Relaxed structures from a DFT study of the aqueous cleavage of the Si-N bond of SiH(OH)2-NHSiH3 (a cluster model of silicon nitride) by HF; 3 further explicit waters

They can include metastable forms and fragments. Learned potentials proposed many of the starting structures.

The reactants' complex (1 F, 14 H, 1 N, 5 O and 2 Si atoms, singlet), relaxed in B3LYP-D4 in a continuum of water:
23
pbc="F F F"
O 0.514 1.142 1.883
Si 1.188 -0.347 1.868
O 0.224 -1.548 2.436
N 1.651 -0.676 0.223
Si 2.258 0.542 -0.881
F -1.961 -2.231 0.927
O -1.776 0.801 -1.992
O -1.82 1.591 0.668
O -0.794 -1.56 -1.046
H -0.342 1.317 1.4
H 2.331 -0.305 2.796
H -0.584 -1.813 1.946
H 0.075 -1.266 -0.67
H 3.309 1.395 -0.267
H 2.825 -0.161 -2.055
H 1.146 1.42 -1.314
H -1.5 -1.939 0.034
H -2.609 0.801 -2.489
H -1.137 1.265 -2.558
H -1.827 1.379 -0.294
H -2.087 2.521 0.725
H 2.105 -1.587 0.1
H -1.189 -0.741 -1.439

The products' complex (1 F, 14 H, 1 N, 5 O and 2 Si atoms, singlet), relaxed in B3LYP-D4 in a continuum of water:
23
pbc="F F F"
O 0.392 1.451 -1.896
Si 0.942 2.244 -0.598
O 0.948 1.352 0.761
N 1.009 -1.315 0.685
Si 1.799 -2.059 -0.69
F -0.03 3.499 -0.255
O -2.067 -0.92 0.85
O -1.624 -0.242 -1.748
O -1.337 1.259 2.344
H 0.001 -1.496 0.755
H 2.245 2.834 -0.924
H 1.017 0.328 0.702
H 1.426 -1.547 1.591
H 0.991 -1.755 -1.891
H 1.941 -3.533 -0.562
H 3.151 -1.464 -0.815
H -1.351 -1.063 -2.186
H -1.883 2.047 2.196
H -1.906 -0.13 1.425
H -1.808 -0.503 -0.808
H -2.966 -1.217 1.058
H -0.377 0.806 -1.828
H -0.511 1.423 1.834

An intermediate (1 F, 14 H, 1 N, 5 O and 2 Si atoms, singlet), relaxed in B3LYP-D4 in a continuum of water:
23
pbc="F F F"
O -1.689 -0.848 -0.605
Si -0.329 -1.842 -0.577
O 0.475 -2.077 0.844
N 0.707 -0.082 -0.932
Si 0.122 0.878 -2.328
F -1.245 -3.262 -0.401
O 2.212 -0.3 2.014
O 0.599 1.849 1.489
O -2.025 1.276 1.123
H -2.526 -1.336 -0.581
H 0.263 -2.299 -1.85
H 1.111 -1.416 1.209
H -0.38 1.718 1.401
H 1.255 1.66 -2.875
H -0.937 1.782 -1.843
H -0.383 -0.056 -3.356
H 2.264 -0.482 2.965
H 0.707 0.521 -0.093
H 1.698 0.538 1.936
H 0.796 2.708 1.087
H 1.688 -0.355 -1.065
H -2.441 0.919 1.922
H -1.939 0.505 0.513

An intermediate (1 F, 14 H, 1 N, 5 O and 2 Si atoms, singlet), relaxed in B3LYP-D4 in a continuum of water:
23
pbc="F F F"
O 1.31 -0.608 0.807
Si 0.469 0.847 1.397
O -0.878 -0.103 1.887
N 0.474 1.497 -0.237
Si 1.664 1.077 -1.435
F -0.379 2.271 1.976
O -1.937 -1.545 0.06
O -1.887 0.459 -1.55
O 0.275 -2.626 -0.545
H 1.991 -0.927 1.415
H 1.531 1.11 2.405
H -2.043 -0.812 -0.648
H 0.149 2.463 -0.298
H 1.383 -0.221 -2.093
H 3.06 1.055 -0.929
H 1.589 2.132 -2.484
H -1.112 0.884 -1.098
H -1.569 -1.019 0.867
H -1.118 -2.103 -0.241
H 0.754 -1.901 -0.037
H -2.62 1.088 -1.451
H -1.569 0.432 2.307
H 0.462 -3.451 -0.071
